Relaxed structures from a DFT study of HCN adsorbed on Al-terminated θ-CuAl2(001)

They can include metastable forms and reference structures, such as a clean host or a free molecule. Learned potentials proposed many of the starting structures, and made any amorphous part.

A slab (Al64CCu24HN), relaxed in rev-vdW-DF2 with the first 48 atoms held:
91
Lattice="12.0884 0 0 0 12.0884 0 0 0 22.5" pbc="T T F"
Al 3.979 0.957 6
Al 10.023 0.957 6
Al 0.957 2.065 6
Al 7.001 2.065 6
Al 5.088 3.979 6
Al 11.132 3.979 6
Al 2.065 5.088 6
Al 8.11 5.088 6
Al 3.979 7.001 6
Al 10.023 7.001 6
Al 0.957 8.11 6
Al 7.001 8.11 6
Al 5.088 10.023 6
Al 11.132 10.023 6
Al 2.065 11.132 6
Al 8.11 11.132 6
Cu 0 0 7.218
Cu 6.044 0 7.218
Cu 3.022 3.022 7.218
Cu 9.066 3.022 7.218
Cu 0 6.044 7.218
Cu 6.044 6.044 7.218
Cu 3.022 9.066 7.218
Cu 9.066 9.066 7.218
Al 2.065 0.957 8.435
Al 8.11 0.957 8.435
Al 5.088 2.065 8.435
Al 11.132 2.065 8.435
Al 0.957 3.979 8.435
Al 7.001 3.979 8.435
Al 3.979 5.088 8.435
Al 10.023 5.088 8.435
Al 2.065 7.001 8.435
Al 8.11 7.001 8.435
Al 5.088 8.11 8.435
Al 11.132 8.11 8.435
Al 0.957 10.023 8.435
Al 7.001 10.023 8.435
Al 3.979 11.132 8.435
Al 10.023 11.132 8.435
Cu 0 0 9.653
Cu 6.044 0 9.653
Cu 3.022 3.022 9.653
Cu 9.066 3.022 9.653
Cu 0 6.044 9.653
Cu 6.044 6.044 9.653
Cu 3.022 9.066 9.653
Cu 9.066 9.066 9.653
Al 3.975 0.935 10.777
Al 0.972 2.092 10.776
Al 7.011 2.056 10.802
Al 5.095 3.971 10.799
Al 11.173 3.996 10.78
Al 8.115 5.099 10.817
Al 3.964 7.004 10.823
Al 10.016 6.987 10.818
Al 0.936 8.132 10.766
Al 6.962 8.089 10.78
Al 5.077 9.997 10.776
Al 11.112 10.044 10.817
Al 2.062 11.172 10.785
Al 10.026 0.966 10.871
Al 2.077 5.084 10.865
Al 8.106 11.125 10.871
Cu 3.076 2.997 12.073
Cu 2.981 9.138 12.068
Cu 12.066 0.102 12.153
Cu 9.166 3.014 12.151
Cu 5.966 6.007 12.169
Cu 0.077 6.059 12.165
Cu 8.974 9.07 12.155
Cu 6.061 11.981 12.15
Al 8.133 0.941 13.136
Al 5.163 1.954 13.094
Al 11.56 2.496 13.08
Al 7.07 3.892 13.101
Al 10.023 5.14 13.105
Al 8.113 6.942 13.104
Al 11.08 8.178 13.1
Al 6.566 9.577 13.078
Al 0.88 10.102 13.084
Al 3.905 11.197 13.102
Al 9.977 11.162 13.134
Al 2.064 1.011 13.158
Al 1.697 7.458 13.366
Al 4.413 4.555 13.484
Al 4.524 7.669 13.489
Al 1.493 4.375 13.553
N 3.094 6.775 14.342
C 2.991 5.356 14.652
H 3.013 5.116 15.73

A slab (Al64CCu24HN), relaxed in rev-vdW-DF2 with the first 48 atoms held:
91
Lattice="12.0884 0 0 0 12.0884 0 0 0 22.5" pbc="T T F"
Al 3.979 0.957 6
Al 10.023 0.957 6
Al 0.957 2.065 6
Al 7.001 2.065 6
Al 5.088 3.979 6
Al 11.132 3.979 6
Al 2.065 5.088 6
Al 8.11 5.088 6
Al 3.979 7.001 6
Al 10.023 7.001 6
Al 0.957 8.11 6
Al 7.001 8.11 6
Al 5.088 10.023 6
Al 11.132 10.023 6
Al 2.065 11.132 6
Al 8.11 11.132 6
Cu 0 0 7.218
Cu 6.044 0 7.218
Cu 3.022 3.022 7.218
Cu 9.066 3.022 7.218
Cu 0 6.044 7.218
Cu 6.044 6.044 7.218
Cu 3.022 9.066 7.218
Cu 9.066 9.066 7.218
Al 2.065 0.957 8.435
Al 8.11 0.957 8.435
Al 5.088 2.065 8.435
Al 11.132 2.065 8.435
Al 0.957 3.979 8.435
Al 7.001 3.979 8.435
Al 3.979 5.088 8.435
Al 10.023 5.088 8.435
Al 2.065 7.001 8.435
Al 8.11 7.001 8.435
Al 5.088 8.11 8.435
Al 11.132 8.11 8.435
Al 0.957 10.023 8.435
Al 7.001 10.023 8.435
Al 3.979 11.132 8.435
Al 10.023 11.132 8.435
Cu 0 0 9.653
Cu 6.044 0 9.653
Cu 3.022 3.022 9.653
Cu 9.066 3.022 9.653
Cu 0 6.044 9.653
Cu 6.044 6.044 9.653
Cu 3.022 9.066 9.653
Cu 9.066 9.066 9.653
Al 10.023 0.918 10.779
Al 0.942 2.077 10.794
Al 6.977 2.08 10.794
Al 5.09 3.99 10.786
Al 3.95 6.979 10.821
Al 10.009 6.999 10.8
Al 0.926 8.112 10.831
Al 6.994 8.138 10.81
Al 5.09 10.037 10.827
Al 11.12 10.024 10.829
Al 2.082 11.155 10.827
Al 8.099 11.152 10.787
Al 3.997 0.989 10.878
Al 11.126 3.984 10.857
Al 2.05 5.057 10.866
Al 8.108 5.102 10.886
Cu 9.056 2.985 11.951
Cu 6.067 6.08 12.142
Cu 2.997 9.07 12.132
Cu 9.056 9.119 12.097
Cu 12.047 0.009 12.157
Cu 6.057 0.074 12.171
Cu 3.03 3.021 12.18
Cu 12.074 6.01 12.159
Al 2.075 0.918 13.122
Al 5.327 2.349 13.054
Al 0.802 3.797 13.087
Al 2.123 6.931 13.103
Al 8.161 7.092 13.106
Al 5.128 8.2 13.085
Al 0.828 9.914 13.075
Al 6.998 10.057 13.136
Al 3.945 11.169 13.12
Al 9.885 11.207 13.067
Al 4.012 5.104 13.152
Al 11.037 8.043 13.191
Al 10.013 5.176 13.346
Al 8.065 1.02 13.364
Al 11.018 1.962 13.36
Al 7.186 4.258 13.464
N 9.235 2.434 13.907
C 8.952 3.806 14.425
H 8.991 3.866 15.529

A slab (Al64CCu24HN), relaxed in rev-vdW-DF2 with the first 48 atoms held:
91
Lattice="12.0884 0 0 0 12.0884 0 0 0 22.5" pbc="T T F"
Al 3.979 0.957 6
Al 10.023 0.957 6
Al 0.957 2.065 6
Al 7.001 2.065 6
Al 5.088 3.979 6
Al 11.132 3.979 6
Al 2.065 5.088 6
Al 8.11 5.088 6
Al 3.979 7.001 6
Al 10.023 7.001 6
Al 0.957 8.11 6
Al 7.001 8.11 6
Al 5.088 10.023 6
Al 11.132 10.023 6
Al 2.065 11.132 6
Al 8.11 11.132 6
Cu 0 0 7.218
Cu 6.044 0 7.218
Cu 3.022 3.022 7.218
Cu 9.066 3.022 7.218
Cu 0 6.044 7.218
Cu 6.044 6.044 7.218
Cu 3.022 9.066 7.218
Cu 9.066 9.066 7.218
Al 2.065 0.957 8.435
Al 8.11 0.957 8.435
Al 5.088 2.065 8.435
Al 11.132 2.065 8.435
Al 0.957 3.979 8.435
Al 7.001 3.979 8.435
Al 3.979 5.088 8.435
Al 10.023 5.088 8.435
Al 2.065 7.001 8.435
Al 8.11 7.001 8.435
Al 5.088 8.11 8.435
Al 11.132 8.11 8.435
Al 0.957 10.023 8.435
Al 7.001 10.023 8.435
Al 3.979 11.132 8.435
Al 10.023 11.132 8.435
Cu 0 0 9.653
Cu 6.044 0 9.653
Cu 3.022 3.022 9.653
Cu 9.066 3.022 9.653
Cu 0 6.044 9.653
Cu 6.044 6.044 9.653
Cu 3.022 9.066 9.653
Cu 9.066 9.066 9.653
Al 10.018 0.947 10.824
Al 3.973 0.961 10.801
Al 7.014 2.047 10.817
Al 0.93 2.063 10.78
Al 11.118 3.947 10.795
Al 5.097 3.956 10.808
Al 8.135 5.107 10.792
Al 3.953 6.981 10.811
Al 10.015 7.007 10.824
Al 0.957 8.101 10.82
Al 7.003 8.14 10.817
Al 5.102 10.028 10.831
Al 11.136 10.008 10.78
Al 2.106 11.151 10.778
Al 8.141 11.167 10.843
Al 2.051 5.081 10.882
Cu 0.048 12.042 12.046
Cu 2.937 3.044 12.149
Cu 9.05 2.986 12.14
Cu 6.032 6.07 12.097
Cu 3.044 9.063 12.109
Cu 6.059 0.035 12.156
Cu 0.005 5.969 12.166
Cu 9.104 9.143 12.181
Al 2.034 0.957 13.139
Al 4.99 2.155 13.101
Al 0.602 3.626 13.076
Al 6.973 4.095 13.105
Al 3.955 5.129 13.117
Al 9.953 5.133 13.088
Al 2.102 6.98 13.127
Al 8.114 7.014 13.11
Al 5.101 8.123 13.122
Al 11.222 8.087 13.105
Al 1.043 9.998 13.107
Al 6.935 9.969 13.078
Al 3.919 11.188 13.101
Al 10.825 1.643 13.361
Al 10.523 10.768 13.416
Al 7.558 1.534 13.51
N 9.898 0.225 14.374
C 8.614 0.304 14.663
H 8.156 11.528 15.194
